Relaxed structures from a DFT study of the etch step HCl(g) → Cl (on 1 Si) + H (on 1 Co and 1 Si) (HCl breaking its H-Cl bond) on bare CoSi2(111), ending in a Si-Co-Si trilayer

They can include metastable forms and reference structures, such as a clean host or a free molecule. Learned potentials proposed many of the starting structures, and made any amorphous part.

A slab (ClCo27HSi54), relaxed in r2SCAN+rVV10 with the first 27 atoms held:
83
Lattice="11.2586 0 0 -5.6293 9.7502 0 0 0 25" pbc="T T F"
Si 0 0 6
Si 3.753 0 6
Si 7.506 0 6
Si -1.876 3.25 6
Si 1.876 3.25 6
Si 5.629 3.25 6
Si -3.753 6.5 6
Si 0 6.5 6
Si 3.753 6.5 6
Co 0 2.167 6.766
Co 3.753 2.167 6.766
Co 7.506 2.167 6.766
Co -1.876 5.417 6.766
Co 1.876 5.417 6.766
Co 5.629 5.417 6.766
Co -3.753 8.667 6.766
Co 0 8.667 6.766
Co 3.753 8.667 6.766
Si 1.876 1.083 7.532
Si 5.629 1.083 7.532
Si 9.382 1.083 7.532
Si 0 4.333 7.532
Si 3.753 4.333 7.532
Si 7.506 4.333 7.532
Si -1.876 7.583 7.532
Si 1.876 7.583 7.532
Si 5.629 7.583 7.532
Si 0.004 2.164 9.043
Si 3.758 2.163 9.043
Si 7.51 2.164 9.042
Si -1.873 5.414 9.042
Si 1.881 5.414 9.044
Si 5.635 5.414 9.042
Si -3.749 8.663 9.042
Si 0.003 8.665 9.043
Si 3.758 8.664 9.043
Co 1.881 1.08 9.843
Co 5.634 1.081 9.843
Co 9.387 1.081 9.844
Co 0.004 4.331 9.842
Co 3.759 4.33 9.842
Co 7.511 4.331 9.844
Co -1.873 7.581 9.842
Co 1.881 7.581 9.842
Co 5.635 7.58 9.843
Si -1.872 3.248 10.634
Si 1.881 3.247 10.627
Si 5.635 3.248 10.633
Si -3.748 6.497 10.635
Si 0.004 6.498 10.632
Si 3.757 6.497 10.63
Si -5.625 9.747 10.632
Si -1.872 9.747 10.631
Si 1.881 9.748 10.632
Si 1.885 1.076 12.138
Si 5.639 1.078 12.137
Si 9.392 1.078 12.14
Si 0.008 4.328 12.138
Si 3.765 4.326 12.137
Si 7.515 4.327 12.138
Si -1.868 7.576 12.137
Si 1.886 7.578 12.137
Si 5.64 7.576 12.139
Co -1.869 3.246 12.93
Co 1.884 3.244 12.922
Co 5.638 3.245 12.929
Co -3.744 6.493 12.932
Co 0.008 6.495 12.934
Co 3.76 6.494 12.925
Co -5.621 9.744 12.928
Co -1.869 9.744 12.927
Co 1.884 9.744 12.928
Si 0.005 2.164 13.584
Si 3.758 2.163 13.584
Si 7.511 2.162 13.587
Si -1.871 5.414 13.588
Si 1.883 5.411 13.576
Si 5.633 5.413 13.587
Si -3.748 8.661 13.588
Si 0.005 8.665 13.577
Si 3.757 8.662 13.586
H 0.163 6.585 15.658
Cl 0.355 6.705 16.935

A slab (ClCo27HSi54), relaxed in r2SCAN+rVV10 with the first 27 atoms held:
83
Lattice="11.2586 0 0 -5.6293 9.7502 0 0 0 25" pbc="T T F"
Si 0 0 6
Si 3.753 0 6
Si 7.506 0 6
Si -1.876 3.25 6
Si 1.876 3.25 6
Si 5.629 3.25 6
Si -3.753 6.5 6
Si 0 6.5 6
Si 3.753 6.5 6
Co 0 2.167 6.766
Co 3.753 2.167 6.766
Co 7.506 2.167 6.766
Co -1.876 5.417 6.766
Co 1.876 5.417 6.766
Co 5.629 5.417 6.766
Co -3.753 8.667 6.766
Co 0 8.667 6.766
Co 3.753 8.667 6.766
Si 1.876 1.083 7.532
Si 5.629 1.083 7.532
Si 9.382 1.083 7.532
Si 0 4.333 7.532
Si 3.753 4.333 7.532
Si 7.506 4.333 7.532
Si -1.876 7.583 7.532
Si 1.876 7.583 7.532
Si 5.629 7.583 7.532
Si 0.006 2.163 9.042
Si 3.757 2.163 9.042
Si 7.512 2.164 9.043
Si -1.871 5.415 9.042
Si 1.881 5.413 9.042
Si 5.635 5.414 9.042
Si -3.747 8.664 9.04
Si 0.005 8.663 9.042
Si 3.759 8.664 9.042
Co 1.881 1.08 9.844
Co 5.634 1.08 9.843
Co 9.388 1.08 9.844
Co 0.005 4.33 9.844
Co 3.758 4.33 9.843
Co 7.511 4.331 9.845
Co -1.872 7.581 9.844
Co 1.882 7.58 9.843
Co 5.636 7.581 9.845
Si -1.872 3.247 10.636
Si 1.881 3.247 10.634
Si 5.634 3.247 10.633
Si -3.748 6.498 10.638
Si 0.004 6.498 10.634
Si 3.758 6.498 10.633
Si -5.624 9.747 10.638
Si -1.872 9.747 10.638
Si 1.881 9.747 10.633
Si 1.887 1.076 12.139
Si 5.639 1.077 12.139
Si 9.394 1.077 12.14
Si 0.01 4.327 12.14
Si 3.763 4.329 12.138
Si 7.517 4.328 12.141
Si -1.867 7.578 12.139
Si 1.889 7.576 12.138
Si 5.641 7.578 12.14
Co -1.868 3.244 12.931
Co 1.885 3.245 12.929
Co 5.638 3.245 12.928
Co -3.744 6.496 12.934
Co 0.009 6.495 12.928
Co 3.762 6.495 12.928
Co -5.619 9.744 12.934
Co -1.867 9.745 12.939
Co 1.885 9.744 12.927
Si 0.007 2.163 13.591
Si 3.758 2.166 13.583
Si 7.509 2.162 13.589
Si -1.87 5.414 13.591
Si 1.883 5.414 13.588
Si 5.635 5.413 13.589
Si -3.745 8.664 13.595
Si 0.009 8.661 13.582
Si 3.758 8.663 13.589
H 3.933 0.086 15.674
Cl 4.197 0.201 16.939
